Relaxed point defects in Al4Cu2Te7 (C2)

Each is one defect in a periodic cell, named by the atoms that it adds and removes. Nearby atoms may have rearranged, and its site needn't be the most stable one. Unless it was free, the lattice is the bulk crystal's, which may come from another functional.

One interstitial H atom (Al4Cu2HTe7), relaxed in r2SCAN with the lattice free:
14
Lattice="0.0215 -6.1141 -0.0011 -6.693 -9.1474 0.0792 1.4558 -0.0063 -9.0899" pbc="T T T"
Te -0.447 -7.543 -8.442
Al -2.824 -6.322 -8.232
Te -4.783 -13.818 -7.14
Al -0.047 -3.121 -6.419
Te -2.116 -4.697 -5.932
Cu -4.06 -9.287 -5.234
Te 0.682 -1.594 -4.41
Cu -1.292 -6.127 -3.983
Te -3.31 -7.631 -3.392
Al -5.214 -12.415 -2.113
Te -0.743 -4.686 -1.92
Al -2.613 -9.128 -1.343
Te -4.871 -10.265 -0.583
H -4.674 -7.125 -0.648
